Relaxed point defects in Ga3O3N (R-3m)

Each is one defect in a periodic cell, named by the atoms that it adds and removes. Nearby atoms may have rearranged, and its site needn't be the most stable one. Unless it was free, the lattice is the bulk crystal's, which may come from another functional.

One O vacancy (Ga36N12O35, charge +2), loosely relaxed in r2SCAN:
83
Lattice="5.841 -6.7446 -4.8519 -2.9205 8.4307 -4.8519 5.841 6.7446 4.8519" pbc="T T T"
O 2.952 3.285 -8.528
Ga 4.412 2.499 -7.259
Ga 1.466 2.552 -7.262
N 2.925 1.68 -6.317
O 5.844 1.731 -6.022
O 1.378 4.197 -6.023
O 4.445 4.166 -6.031
O 4.279 -0.929 -5.948
Ga 5.833 -0.03 -5.282
Ga 2.929 5.057 -5.294
Ga 5.828 3.359 -4.855
Ga -0.006 3.366 -4.83
Ga 2.968 8.434 -4.831
Ga 6.273 -3.613 -4.593
Ga 2.928 1.703 -4.429
Ga 0.026 6.734 -4.409
Ga 5.85 6.74 -4.416
O 7.392 -2.507 -3.668
O 2.916 -0.09 -3.679
O 4.45 2.544 -3.665
O 7.231 2.548 -3.67
O 1.4 2.561 -3.683
O -0.013 4.986 -3.668
O 5.839 4.978 -3.688
O -1.508 7.608 -3.692
O 1.538 7.628 -3.692
O 4.347 7.641 -3.669
O 7.366 7.649 -3.687
O 2.942 10.05 -3.668
N 5.81 -0.063 -3.387
N 2.934 5.063 -3.405
N 8.753 5.062 -3.381
N 0.004 10.115 -3.393
N 5.872 10.185 -3.391
Ga 1.476 4.233 -2.462
Ga 7.274 4.224 -2.462
Ga 8.744 6.764 -2.465
Ga 7.301 -0.854 -2.403
Ga 5.876 1.688 -2.435
Ga 4.383 4.214 -2.431
Ga 10.203 4.224 -2.401
Ga 2.918 6.741 -2.423
Ga 1.47 9.263 -2.42
Ga 4.383 9.255 -2.428
Ga 0.037 11.793 -2.4
Ga 4.351 -0.702 -2.326
Ga 5.687 11.769 -2.327
N 2.946 -1.694 -1.504
N 8.767 -1.693 -1.451
N 0.014 3.363 -1.495
N 5.847 3.374 -1.462
N 2.923 8.421 -1.454
O 5.833 -1.607 -1.173
O 1.411 0.815 -1.168
O 4.471 0.824 -1.157
O 7.256 0.815 -1.183
O 10.3 0.818 -1.176
O 2.898 3.436 -1.16
O 1.513 5.849 -1.173
O 4.302 5.865 -1.181
O 7.278 5.921 -1.238
O 5.832 8.534 -1.187
O 1.395 10.907 -1.165
O 4.416 10.922 -1.154
O 8.786 3.499 -1.099
Ga 2.963 1.677 -0.426
Ga 8.782 1.705 -0.436
Ga 5.781 6.783 -0.448
Ga 2.889 11.803 -0.418
Ga 8.56 5.176 -0.086
Ga 2.942 5.076 -0.003
Ga 2.922 15.15 -0.011
Ga 5.828 3.365 0.423
Ga 2.916 8.426 0.433
O 4.326 4.25 1.175
O 7.38 4.271 1.168
O 2.902 6.669 1.183
O 4.431 9.318 1.191
N 5.829 6.739 1.442
Ga 4.369 5.904 2.424
Ga 7.278 5.917 2.426
Ga 5.825 8.417 2.387
O 5.859 5.121 3.665

One O vacancy (Ga36N12O35, charge +1, atomic moments summing to 0.6 μB), loosely relaxed in r2SCAN:
83
Lattice="5.841 -6.7446 -4.8519 -2.9205 8.4307 -4.8519 5.841 6.7446 4.8519" pbc="T T T"
O 2.942 3.282 -8.527
Ga 4.38 -2.531 -7.272
Ga 1.48 2.545 -7.279
Ga 4.4 2.518 -7.277
N 2.931 1.679 -6.314
O 4.296 -0.907 -5.982
O 5.847 1.741 -6.025
O 1.392 4.184 -6.026
O 4.446 4.172 -6.026
Ga 5.839 -0.017 -5.287
Ga 2.927 5.058 -5.289
Ga 5.839 3.364 -4.857
Ga 0.007 3.357 -4.838
Ga 2.949 8.436 -4.842
Ga 5.872 -3.388 -4.424
Ga 2.929 1.698 -4.426
Ga 0.024 6.735 -4.413
Ga 5.852 6.74 -4.42
O 7.387 -2.5 -3.675
O 2.926 -0.09 -3.679
O 4.453 2.55 -3.672
O 7.237 2.549 -3.674
O 1.404 2.558 -3.676
O 0.001 4.983 -3.679
O 5.844 4.981 -3.682
O -1.507 7.608 -3.691
O 1.538 7.624 -3.691
O 4.341 7.636 -3.676
O 7.371 7.634 -3.685
O 2.943 10.049 -3.674
N 5.819 -0.042 -3.391
N 2.928 5.06 -3.4
N 8.762 5.057 -3.388
N 0.014 10.112 -3.391
N 5.866 10.16 -3.398
Ga 8.757 6.754 -2.45
Ga 7.305 -0.864 -2.423
Ga 4.362 -0.736 -2.351
Ga 5.865 1.687 -2.432
Ga 1.472 4.219 -2.428
Ga 4.384 4.213 -2.429
Ga 7.29 4.219 -2.449
Ga 2.922 6.74 -2.426
Ga 1.47 9.268 -2.424
Ga 4.391 9.256 -2.429
Ga 0.011 11.796 -2.422
Ga 5.741 11.769 -2.355
N 2.947 -1.701 -1.498
N 8.769 -1.694 -1.455
N 0.005 3.371 -1.469
N 5.852 3.372 -1.462
N 2.927 8.425 -1.459
O 5.839 -1.609 -1.175
O 1.412 0.794 -1.181
O 4.449 0.821 -1.162
O 7.249 0.81 -1.183
O 10.289 0.806 -1.178
O 2.926 3.444 -1.179
O 1.52 5.863 -1.176
O 4.311 5.865 -1.179
O 7.321 5.894 -1.208
O 5.843 8.518 -1.19
O 1.401 10.913 -1.169
O 4.435 10.921 -1.163
O 8.773 3.476 -1.132
Ga 2.913 1.701 -0.424
Ga 8.775 1.695 -0.442
Ga 5.808 6.765 -0.443
Ga 2.904 11.802 -0.426
Ga 8.645 5.127 -0.056
Ga 0.007 -0.005 -0.008
Ga 2.926 5.058 -0.002
Ga 5.835 3.367 0.424
Ga 2.922 8.423 0.431
O 4.33 4.25 1.172
O 7.384 4.261 1.172
O 2.912 6.669 1.178
O 4.442 9.308 1.177
N 5.836 6.745 1.448
Ga 4.377 5.899 2.421
Ga 7.286 5.911 2.425
Ga 5.838 8.424 2.425
O 5.86 5.123 3.668

One N vacancy (Ga36N11O36, charge +3), loosely relaxed in r2SCAN:
83
Lattice="5.841 -6.7446 -4.8519 -2.9205 8.4307 -4.8519 5.841 6.7446 4.8519" pbc="T T T"
O 2.918 3.232 -8.383
Ga 4.536 2.624 -7.431
O 4.239 -0.785 -6.076
O 5.706 1.764 -6.078
O 1.447 4.062 -6.067
O 4.39 4.061 -6.066
O 2.924 6.787 -6.026
Ga 5.813 0.01 -5.293
Ga 2.921 5.026 -5.286
Ga 5.838 3.367 -4.883
Ga 5.842 -3.35 -4.385
Ga 0.015 6.731 -4.393
Ga 5.823 6.741 -4.404
Ga 2.922 1.683 -3.791
O 4.295 -2.5 -3.684
O 7.378 -2.511 -3.666
O 7.209 2.53 -3.719
O 4.461 2.582 -3.656
O -0.007 4.97 -3.679
O 5.846 4.98 -3.701
O 1.512 7.636 -3.678
O 4.327 7.637 -3.674
O 2.916 -0.101 -3.639
O 1.38 2.58 -3.629
N 8.762 4.933 -3.48
O -1.586 7.656 -3.534
O 7.424 7.658 -3.534
N 0.098 10.181 -3.457
N 5.738 10.179 -3.476
N 5.824 -0.02 -3.408
N 2.919 5.061 -3.397
Ga 8.757 6.553 -2.585
Ga 7.137 9.368 -2.583
Ga 7.298 4.152 -2.475
Ga 1.499 9.29 -2.456
Ga 4.335 9.292 -2.464
Ga 4.41 -0.9 -2.397
Ga 7.304 -0.854 -2.436
Ga 5.876 1.667 -2.424
Ga 1.441 4.271 -2.388
Ga 4.406 4.283 -2.402
Ga 2.923 6.751 -2.431
N 5.851 3.38 -1.469
N 2.92 8.432 -1.459
N 2.909 -1.704 -1.429
N 8.772 -1.687 -1.436
N -0.012 3.375 -1.425
O 4.442 0.802 -1.217
O 7.225 0.79 -1.203
O 2.925 3.461 -1.204
O 8.755 3.461 -1.213
O 1.51 5.885 -1.171
O 4.337 5.895 -1.169
O 7.436 5.972 -1.221
O 5.974 8.515 -1.216
O 1.381 10.903 -1.204
O 4.46 10.901 -1.203
O 1.404 0.811 -1.13
O 10.286 0.804 -1.123
O 2.918 13.559 -1.127
Ga 2.963 1.716 -0.465
Ga 8.718 1.702 -0.498
Ga 2.918 11.754 -0.502
Ga 5.868 6.761 -0.426
Ga 5.841 -0.011 -0.014
Ga 2.926 5.078 -0.001
Ga 8.754 5.056 -0.029
Ga 5.844 10.108 -0.02
Ga 5.836 3.381 0.42
Ga 2.921 8.412 0.428
O 5.836 1.616 1.147
O 4.332 4.282 1.169
O 7.353 4.292 1.15
O 2.922 6.67 1.19
O 4.471 9.278 1.154
N 5.856 6.758 1.476
Ga 2.978 3.408 2.405
Ga 8.701 3.396 2.398
Ga 4.374 5.912 2.418
Ga 4.378 10.897 2.398
Ga 7.271 5.864 2.458
Ga 5.802 8.426 2.464
Ga 5.842 6.742 4.85

One N vacancy (Ga36N11O36, charge +1), loosely relaxed in r2SCAN:
83
Lattice="5.841 -6.7446 -4.8519 -2.9205 8.4307 -4.8519 5.841 6.7446 4.8519" pbc="T T T"
O 2.919 3.259 -8.421
Ga 4.44 2.563 -7.312
O 4.284 -0.839 -6.05
O 5.784 1.757 -6.055
O 4.418 4.129 -6.052
O 1.419 4.132 -6.045
Ga 5.835 -0.001 -5.287
Ga 2.921 5.053 -5.285
Ga 5.838 3.368 -4.852
Ga 0 3.367 -4.845
Ga 8.758 8.429 -4.846
Ga 2.919 1.685 -4.547
Ga 5.845 -3.369 -4.398
Ga 0.003 6.743 -4.399
Ga 5.836 6.745 -4.399
O 4.313 -2.5 -3.677
O 7.369 -2.502 -3.668
O 2.919 -0.078 -3.691
O 1.394 2.567 -3.689
O 4.443 2.567 -3.703
O 7.231 2.552 -3.693
O -0.006 4.984 -3.672
O 5.845 4.989 -3.684
O 1.518 7.629 -3.677
O 4.323 7.631 -3.674
O 2.92 10.048 -3.686
O -1.562 7.642 -3.575
O 7.398 7.644 -3.571
N 5.84 -0.01 -3.402
N 8.762 5.02 -3.418
N 2.921 5.065 -3.399
N 0.03 10.135 -3.424
N 5.81 10.136 -3.412
Ga 8.759 6.677 -2.454
Ga 1.462 -0.832 -2.427
Ga 4.378 -0.839 -2.428
Ga 7.299 -0.845 -2.422
Ga 0.011 1.68 -2.426
Ga 5.828 1.68 -2.44
Ga 1.47 4.208 -2.426
Ga 4.377 4.213 -2.435
Ga 7.302 4.19 -2.444
Ga 2.919 6.743 -2.423
Ga 1.476 9.282 -2.443
Ga 4.362 9.282 -2.436
Ga 7.245 9.308 -2.449
N 5.84 3.374 -1.47
N 2.918 8.429 -1.458
N 2.911 -1.683 -1.446
N 8.766 -1.689 -1.439
N 0.003 3.361 -1.444
O 5.84 -1.625 -1.176
O 4.45 0.803 -1.184
O 7.233 0.804 -1.184
O 2.924 3.454 -1.182
O 8.759 3.454 -1.182
O 1.516 5.868 -1.173
O 4.324 5.874 -1.172
O 7.391 5.913 -1.198
O 5.895 8.504 -1.195
O 1.388 10.913 -1.185
O 4.45 10.914 -1.178
O 1.391 0.802 -1.137
O 10.286 0.802 -1.137
O 2.919 13.564 -1.141
Ga 2.939 1.697 -0.46
Ga 2.917 11.783 -0.45
Ga 8.741 1.694 -0.448
Ga 5.844 6.746 -0.427
Ga 5.842 -0.004 -0.008
Ga 2.922 5.064 -0.002
Ga 8.756 5.059 0.004
Ga 5.834 3.375 0.422
Ga 2.92 8.419 0.434
O 4.321 4.26 1.176
O 7.354 4.261 1.168
O 2.92 6.667 1.185
O 4.449 9.294 1.172
N 5.838 6.742 1.466
Ga 2.944 3.38 2.415
Ga 8.734 3.384 2.421
Ga 4.378 5.905 2.433
Ga 4.379 10.931 2.419

One N vacancy (Ga36N11O36, charge -1), relaxed in r2SCAN:
83
Lattice="5.841 -6.7446 -4.8519 -2.9205 8.4307 -4.8519 5.841 6.7446 4.8519" pbc="T T T"
Ga 4.367 -2.497 -7.287
Ga 2.921 0.111 -7.32
Ga 1.533 2.469 -7.323
Ga 4.304 2.464 -7.318
Ga 0.024 5.034 -7.291
Ga 5.812 5.03 -7.293
O 4.28 -0.806 -6.042
O 5.784 1.755 -6.039
O 1.439 4.103 -6.046
O 4.411 4.116 -6.044
O 2.928 6.79 -6.011
Ga 5.81 0.017 -5.264
Ga 2.919 5.012 -5.268
Ga 2.915 -1.654 -4.842
Ga 0.019 3.353 -4.844
Ga 5.821 3.356 -4.834
Ga 2.921 8.423 -4.849
Ga 2.919 1.709 -4.502
Ga 5.804 6.73 -4.454
Ga 5.832 -3.338 -4.428
Ga 0.04 6.719 -4.433
O -1.483 7.611 -3.775
O 7.324 7.614 -3.786
O 5.844 -5.103 -3.747
O 4.323 -2.497 -3.68
O 7.362 -2.494 -3.685
O 7.262 2.571 -3.675
O -0.004 4.991 -3.68
O 5.841 5.003 -3.681
O 1.533 7.624 -3.669
O 4.311 7.623 -3.677
O 2.919 10.04 -3.662
O 2.916 -0.18 -3.578
O 1.288 2.619 -3.576
O 4.556 2.625 -3.562
N 5.842 0.004 -3.376
N 2.919 5.058 -3.378
N 8.758 5.101 -3.396
N -0.025 10.092 -3.393
N 5.865 10.099 -3.399
Ga 1.479 -0.861 -2.427
Ga 7.291 -0.851 -2.43
Ga 4.369 -0.849 -2.422
Ga 5.853 1.711 -2.405
Ga 1.44 4.209 -2.419
Ga 4.395 4.208 -2.409
Ga 7.308 4.247 -2.427
Ga 2.919 6.741 -2.421
Ga 1.447 9.271 -2.424
Ga 4.395 9.27 -2.43
N 8.741 -1.711 -1.484
N 2.921 8.428 -1.459
N 2.945 -1.743 -1.442
N -0.044 3.412 -1.436
N 5.881 3.408 -1.412
O 1.397 0.808 -1.196
O 4.449 0.805 -1.155
O 7.243 0.805 -1.164
O 10.271 0.809 -1.204
O 2.916 3.445 -1.163
O 8.761 3.47 -1.171
O 1.508 5.881 -1.162
O 4.324 5.877 -1.163
O 7.396 5.934 -1.191
O 5.898 8.494 -1.198
O 1.382 10.911 -1.168
O 4.452 10.901 -1.17
Ga 2.912 1.679 -0.431
Ga 8.767 1.702 -0.437
Ga 5.865 6.756 -0.418
Ga 2.921 11.792 -0.434
Ga 2.918 5.063 -0.002
Ga 2.92 8.427 0.433
Ga 5.849 3.372 0.459
O 4.305 4.234 1.176
O 7.368 4.229 1.185
O 2.916 6.669 1.175
O 4.418 9.317 1.167
N 5.835 6.738 1.463
Ga 4.378 5.884 2.413
Ga 5.825 8.452 2.425
O 5.838 5.109 3.645
Ga 5.842 6.741 4.806

One N vacancy (Ga36N11O36, charge +2, atomic moments summing to 0.6 μB), loosely relaxed in r2SCAN:
83
Lattice="5.841 -6.7446 -4.8519 -2.9205 8.4307 -4.8519 5.841 6.7446 4.8519" pbc="T T T"
O 2.919 3.243 -8.393
Ga 4.5 2.6 -7.381
O 4.26 -0.81 -6.063
O 5.743 1.761 -6.069
O 1.433 4.095 -6.057
O 4.405 4.093 -6.06
Ga 5.826 0.004 -5.291
Ga 2.922 5.042 -5.288
Ga 5.838 3.365 -4.862
Ga 8.759 8.429 -4.848
Ga 5.844 -3.359 -4.387
Ga 0.009 6.738 -4.394
Ga 5.829 6.742 -4.397
Ga 2.921 1.685 -4.271
O 4.304 -2.501 -3.678
O 7.373 -2.507 -3.662
O 2.917 -0.088 -3.659
O 7.221 2.541 -3.702
O 1.387 2.574 -3.654
O 4.454 2.574 -3.672
O -0.007 4.979 -3.674
O 5.846 4.984 -3.689
O 1.514 7.633 -3.674
O 4.326 7.635 -3.671
N 8.762 4.969 -3.454
O -1.577 7.649 -3.546
O 7.414 7.651 -3.543
N 0.069 10.16 -3.451
N 5.833 -0.016 -3.407
N 2.919 5.064 -3.401
N 5.771 10.16 -3.446
Ga 7.299 4.171 -2.455
Ga 8.759 6.6 -2.528
Ga 1.488 9.287 -2.451
Ga 7.184 9.344 -2.523
Ga 4.391 -0.863 -2.414
Ga 7.301 -0.85 -2.426
Ga 5.848 1.671 -2.429
Ga 1.458 4.236 -2.406
Ga 4.384 4.241 -2.418
Ga 2.92 6.746 -2.425
Ga 4.348 9.288 -2.446
N 5.844 3.377 -1.468
N 2.918 8.429 -1.455
N 2.908 -1.691 -1.436
N 8.769 -1.689 -1.433
N -0.004 3.367 -1.431
O 5.842 -1.634 -1.176
O 4.453 0.797 -1.195
O 7.23 0.795 -1.193
O 2.923 3.465 -1.188
O 8.757 3.46 -1.194
O 1.513 5.877 -1.172
O 4.329 5.884 -1.171
O 7.415 5.945 -1.21
O 5.937 8.51 -1.206
O 1.383 10.906 -1.194
O 4.457 10.907 -1.189
O 1.392 0.805 -1.126
O 10.286 0.802 -1.127
O 2.916 13.562 -1.131
Ga 2.953 1.707 -0.479
Ga 8.728 1.698 -0.476
Ga 2.918 11.766 -0.481
Ga 5.853 6.752 -0.428
Ga 5.842 -0.007 -0.009
Ga 2.923 5.07 0
Ga 8.755 5.061 -0.006
Ga 5.843 10.11 -0.002
Ga 5.835 3.378 0.424
Ga 2.921 8.416 0.435
O 5.841 1.616 1.161
O 4.327 4.272 1.175
O 7.353 4.279 1.163
O 2.92 6.668 1.189
O 4.46 9.286 1.166
N 5.844 6.752 1.47
Ga 2.964 3.394 2.41
Ga 8.716 3.391 2.412
Ga 4.376 5.909 2.427
Ga 7.287 5.898 2.443
Ga 5.833 8.426 2.446
Ga 4.38 10.913 2.412

One Ga vacancy (Ga35N12O36, charge -3), loosely relaxed in r2SCAN:
83
Lattice="5.841 -6.7446 -4.8519 -2.9205 8.4307 -4.8519 5.841 6.7446 4.8519" pbc="T T T"
O 2.922 3.463 -8.387
Ga 4.329 2.505 -7.446
N 2.923 1.684 -6.336
O 4.312 -0.894 -6.024
O 5.853 1.754 -6.022
O 1.385 4.179 -6.025
O 4.455 4.178 -6.022
Ga 5.822 -0.004 -5.307
Ga 2.917 5.035 -5.314
Ga 0.023 3.337 -4.852
Ga 5.818 3.347 -4.868
Ga 2.904 1.672 -4.455
Ga 5.837 -3.367 -4.398
Ga -0.005 6.738 -4.398
Ga 5.852 6.739 -4.396
O 4.302 -2.466 -3.681
O 7.38 -2.464 -3.686
O 2.931 -0.068 -3.681
O 1.411 2.572 -3.685
O 4.434 2.552 -3.672
O 7.235 2.557 -3.666
O 0.017 4.961 -3.677
O 5.826 4.951 -3.677
O 1.55 7.624 -3.678
O 4.295 7.62 -3.681
O 2.921 10.049 -3.666
O -1.387 7.547 -3.536
O 7.236 7.545 -3.539
N 5.839 -0.001 -3.403
N 8.762 5.035 -3.414
N 2.923 5.056 -3.406
N 0.022 10.129 -3.416
N 5.822 10.125 -3.415
Ga 8.766 6.798 -2.585
Ga 7.354 9.248 -2.588
Ga 2.921 -3.374 -2.426
Ga 4.362 -0.835 -2.436
Ga 7.316 -0.838 -2.435
Ga 5.842 1.684 -2.424
Ga -1.46 4.213 -2.426
Ga 1.462 4.193 -2.435
Ga 4.382 4.214 -2.427
Ga 7.301 4.239 -2.419
Ga 2.921 6.744 -2.429
Ga 1.448 9.265 -2.419
Ga 4.401 9.261 -2.417
Ga 1.409 -0.82 -2.265
Ga -0.003 1.63 -2.267
N 2.941 -1.697 -1.438
N 8.742 -1.702 -1.438
N 0.002 3.393 -1.439
N 5.842 3.372 -1.448
N 2.923 8.429 -1.449
O 1.527 0.884 -1.313
O 10.149 0.881 -1.317
O 5.843 -1.622 -1.188
O 4.469 0.808 -1.172
O 7.213 0.804 -1.175
O 2.938 3.478 -1.177
O 8.745 3.468 -1.176
O 1.528 5.872 -1.187
O 4.329 5.876 -1.181
O 7.351 5.858 -1.166
O 5.832 8.496 -1.171
O 1.383 10.892 -1.167
O 4.461 10.894 -1.172
Ga 2.912 1.689 -0.457
Ga 8.769 1.691 -0.455
Ga 2.926 11.794 -0.456
Ga 5.858 6.756 -0.396
Ga 5.842 -0.002 -0.001
Ga 2.945 5.08 0.015
Ga 8.739 5.092 0
Ga 5.846 3.392 0.461
Ga 2.941 8.432 0.455
O 7.379 4.248 1.172
O 4.308 4.251 1.169
O 2.91 6.673 1.169
O 4.45 9.323 1.171
N 5.84 6.744 1.485
Ga 2.921 3.371 2.425
Ga 4.434 5.923 2.592
O 5.841 4.964 3.534

One Ga vacancy (Ga35N12O36, charge -2, atomic moments summing to 0.8 μB), loosely relaxed in r2SCAN:
83
Lattice="5.841 -6.7446 -4.8519 -2.9205 8.4307 -4.8519 5.841 6.7446 4.8519" pbc="T T T"
O 2.923 3.443 -8.383
Ga 4.342 2.505 -7.443
N 2.925 1.694 -6.319
O 4.302 -0.884 -6.041
O 5.849 1.759 -6.03
O 1.388 4.168 -6.029
O 4.453 4.17 -6.034
Ga 5.825 0.001 -5.31
Ga 2.917 5.039 -5.317
Ga 0.023 3.339 -4.854
Ga 5.821 3.346 -4.869
Ga 5.839 -3.367 -4.37
Ga 2.907 1.675 -4.428
Ga -0.001 6.734 -4.388
Ga 5.847 6.737 -4.384
O 4.299 -2.466 -3.678
O 7.385 -2.468 -3.674
O 2.925 -0.071 -3.678
O 1.394 2.558 -3.669
O 4.437 2.554 -3.67
O 7.238 2.561 -3.665
O 5.828 4.948 -3.677
O 0.015 4.953 -3.667
O 1.55 7.622 -3.675
O 4.294 7.618 -3.677
O 2.921 10.048 -3.664
O -1.394 7.542 -3.522
O 7.246 7.538 -3.526
N 5.839 0 -3.408
N 8.765 5.028 -3.436
N 2.922 5.053 -3.41
N 0.026 10.127 -3.427
N 5.82 10.126 -3.423
Ga 8.765 6.788 -2.584
Ga 7.342 9.248 -2.588
Ga 2.921 -3.374 -2.427
Ga 4.366 -0.836 -2.432
Ga 7.311 -0.835 -2.432
Ga 5.843 1.685 -2.423
Ga -1.46 4.214 -2.426
Ga 1.468 4.196 -2.428
Ga 4.381 4.214 -2.427
Ga 7.296 4.234 -2.424
Ga 2.92 6.743 -2.43
Ga 1.453 9.263 -2.421
Ga 4.396 9.261 -2.421
Ga 1.422 -0.82 -2.265
Ga -0.003 1.64 -2.269
N 2.942 -1.698 -1.429
N 8.738 -1.7 -1.426
N 0 3.401 -1.417
N 5.841 3.376 -1.444
N 2.924 8.428 -1.444
O 1.517 0.891 -1.327
O 10.157 0.885 -1.33
O 5.842 -1.62 -1.19
O 4.469 0.808 -1.177
O 7.214 0.805 -1.178
O 2.936 3.479 -1.176
O 8.747 3.475 -1.185
O 1.525 5.868 -1.188
O 4.328 5.874 -1.182
O 7.368 5.871 -1.183
O 5.837 8.5 -1.175
O 1.378 10.896 -1.179
O 4.464 10.894 -1.176
Ga 2.917 1.69 -0.47
Ga 8.764 1.694 -0.464
Ga 2.924 11.795 -0.483
Ga 5.856 6.754 -0.425
Ga 5.842 -0.002 0
Ga 2.943 5.081 0.015
Ga 8.739 5.089 0.002
Ga 5.846 3.388 0.462
Ga 2.938 8.426 0.458
O 4.311 4.259 1.181
O 7.374 4.259 1.176
O 2.915 6.668 1.177
O 4.461 9.313 1.188
N 5.838 6.735 1.466
Ga 2.922 3.371 2.425
Ga 4.421 5.923 2.59
O 5.84 4.985 3.53

One interstitial O atom (Ga36N12O37, charge -2), loosely relaxed in r2SCAN:
85
Lattice="5.841 -6.7446 -4.8519 -2.9205 8.4307 -4.8519 5.841 6.7446 4.8519" pbc="T T T"
O 2.903 3.291 -8.494
Ga 4.351 2.529 -7.261
Ga 2.91 0.006 -7.242
N 2.89 1.694 -6.291
O 4.339 -0.841 -5.991
O 5.783 1.761 -6.007
O 1.364 4.154 -6.005
O 4.386 4.208 -6.022
O 2.844 6.775 -5.942
Ga 5.867 0.02 -5.236
Ga 2.864 5.057 -5.239
Ga 5.728 3.446 -4.854
Ga 2.933 -1.652 -4.811
Ga 8.756 8.404 -4.828
Ga 2.753 8.329 -4.718
Ga 5.837 -3.379 -4.381
Ga 2.917 1.694 -4.391
Ga -0.036 6.721 -4.39
Ga 5.774 6.791 -4.381
O 7.119 2.802 -3.847
O 7.365 -2.548 -3.672
O 1.39 2.555 -3.657
O 4.399 2.591 -3.673
O -0.013 4.978 -3.656
O -1.548 7.619 -3.659
O 4.342 -2.466 -3.63
O 2.954 -0.065 -3.641
O 5.784 5.048 -3.643
O 7.343 7.611 -3.648
O 1.441 7.579 -3.546
O 4.268 7.563 -3.523
O 2.844 10.039 -3.527
N 8.774 5.083 -3.38
N 5.815 10.115 -3.431
N 5.912 0.037 -3.331
N 2.893 5.04 -3.349
N -0.027 10.105 -3.348
Ga 8.71 -3.342 -2.423
Ga 1.482 -0.841 -2.396
Ga 4.441 -0.829 -2.358
Ga 7.488 -0.561 -2.364
O 8.274 1.42 -2.407
Ga 6.173 1.701 -2.365
Ga 1.436 4.199 -2.413
Ga 4.379 4.151 -2.418
Ga 7.298 4.247 -2.438
Ga 10.209 4.208 -2.386
Ga 4.34 9.259 -2.406
Ga 7.258 9.263 -2.438
Ga 2.922 6.715 -2.296
Ga 1.432 9.288 -2.296
N 2.923 -1.703 -1.43
N 8.762 -1.647 -1.43
N 5.883 3.349 -1.429
N -0.007 3.36 -1.424
N 2.893 8.417 -1.32
O 2.922 3.381 -1.173
O 1.495 5.821 -1.151
O 4.352 5.781 -1.191
O 7.364 5.89 -1.152
O 5.821 8.488 -1.169
O 4.428 10.919 -1.165
O 1.343 10.997 -1.192
O 2.936 13.535 -1.164
O 4.381 0.75 -1.095
O 1.398 0.786 -1.148
O 10.375 0.757 -1.116
O 8.783 3.563 -1.101
O 7.02 0.673 -0.768
Ga 8.715 1.663 -0.565
Ga 2.912 1.64 -0.386
Ga 5.813 6.725 -0.427
Ga 2.892 11.782 -0.424
Ga 2.92 4.928 -0.004
Ga 5.825 10.103 0.011
Ga 5.865 3.303 0.475
Ga 2.891 8.417 0.638
O 3.065 6.455 1.013
O 4.346 4.173 1.201
O 7.363 4.253 1.206
O 4.505 9.343 1.185
N 5.874 6.737 1.465
Ga 8.759 3.363 2.419
Ga 4.415 5.864 2.404
Ga 5.82 8.416 2.457

One interstitial O atom (Ga36N12O37, charge -1, atomic moments summing to 0.9 μB), relaxed in r2SCAN:
85
Lattice="5.841 -6.7446 -4.8519 -2.9205 8.4307 -4.8519 5.841 6.7446 4.8519" pbc="T T T"
O 2.924 3.286 -8.481
Ga 5.833 5.054 -7.255
Ga 4.365 2.522 -7.246
N 2.904 1.683 -6.28
O 4.318 -0.857 -5.996
O 5.804 1.753 -6.008
O 1.393 4.172 -6.022
O 4.412 4.182 -5.998
O 2.877 6.782 -5.985
Ga 5.841 0.007 -5.252
Ga 2.893 5.051 -5.241
Ga 0.038 3.392 -4.859
Ga 2.912 -1.649 -4.817
Ga 5.764 3.406 -4.831
Ga -2.882 8.379 -4.808
Ga 2.845 8.393 -4.774
Ga 5.811 -3.396 -4.383
Ga 2.906 1.688 -4.387
Ga -0.005 6.734 -4.393
Ga 5.815 6.757 -4.367
O 7.095 2.659 -3.749
O 0.012 5.001 -3.651
O 4.313 -2.482 -3.638
O 7.335 -2.532 -3.638
O 2.911 -0.071 -3.644
O 1.405 2.565 -3.649
O 4.401 2.567 -3.636
O 5.796 5.012 -3.629
O -1.526 7.603 -3.641
O 1.495 7.611 -3.61
O 4.287 7.597 -3.595
O 7.363 7.588 -3.626
O 2.884 10.038 -3.596
N 5.842 0 -3.357
N 8.753 5.048 -3.375
N 2.901 5.051 -3.351
N -0.015 10.103 -3.357
N 5.824 10.106 -3.414
Ga 7.281 -0.858 -2.368
Ga 4.371 -0.834 -2.383
Ga 5.891 1.676 -2.386
O 8.725 1.685 -2.388
Ga 1.436 4.199 -2.401
Ga 4.365 4.189 -2.39
Ga 7.281 4.221 -2.405
Ga 10.206 4.199 -2.409
Ga 8.748 6.73 -2.382
Ga 4.363 9.266 -2.392
Ga 7.283 9.252 -2.436
Ga 2.913 6.733 -2.347
Ga 1.442 9.273 -2.344
N 2.911 -1.697 -1.431
N 8.742 -1.696 -1.41
N -0.027 3.353 -1.426
N 5.841 3.354 -1.416
N 2.904 8.424 -1.366
O 5.844 8.492 -1.185
O 1.367 10.941 -1.16
O 4.443 10.931 -1.188
O 2.935 13.518 -1.156
O 1.407 0.788 -1.149
O 4.405 0.787 -1.132
O 2.902 3.425 -1.141
O 8.748 3.551 -1.09
O 1.5 5.837 -1.144
O 4.306 5.835 -1.142
O 7.341 5.885 -1.146
O 7.095 0.697 -1.015
O 10.391 0.7 -1.046
Ga 8.746 1.647 -0.49
Ga 2.905 1.665 -0.398
Ga 5.812 6.751 -0.412
Ga 2.914 11.772 -0.419
Ga 2.9 5.005 0.033
Ga 5.839 3.346 0.479
Ga 2.904 8.45 0.561
O 4.555 9.391 1.093
O 4.311 4.215 1.211
O 7.346 4.263 1.211
O 2.909 6.55 1.162
N 5.817 6.741 1.482
Ga 8.746 3.367 2.416
Ga 4.367 5.889 2.471
Ga 7.284 5.897 2.459
Ga 5.788 8.42 2.451
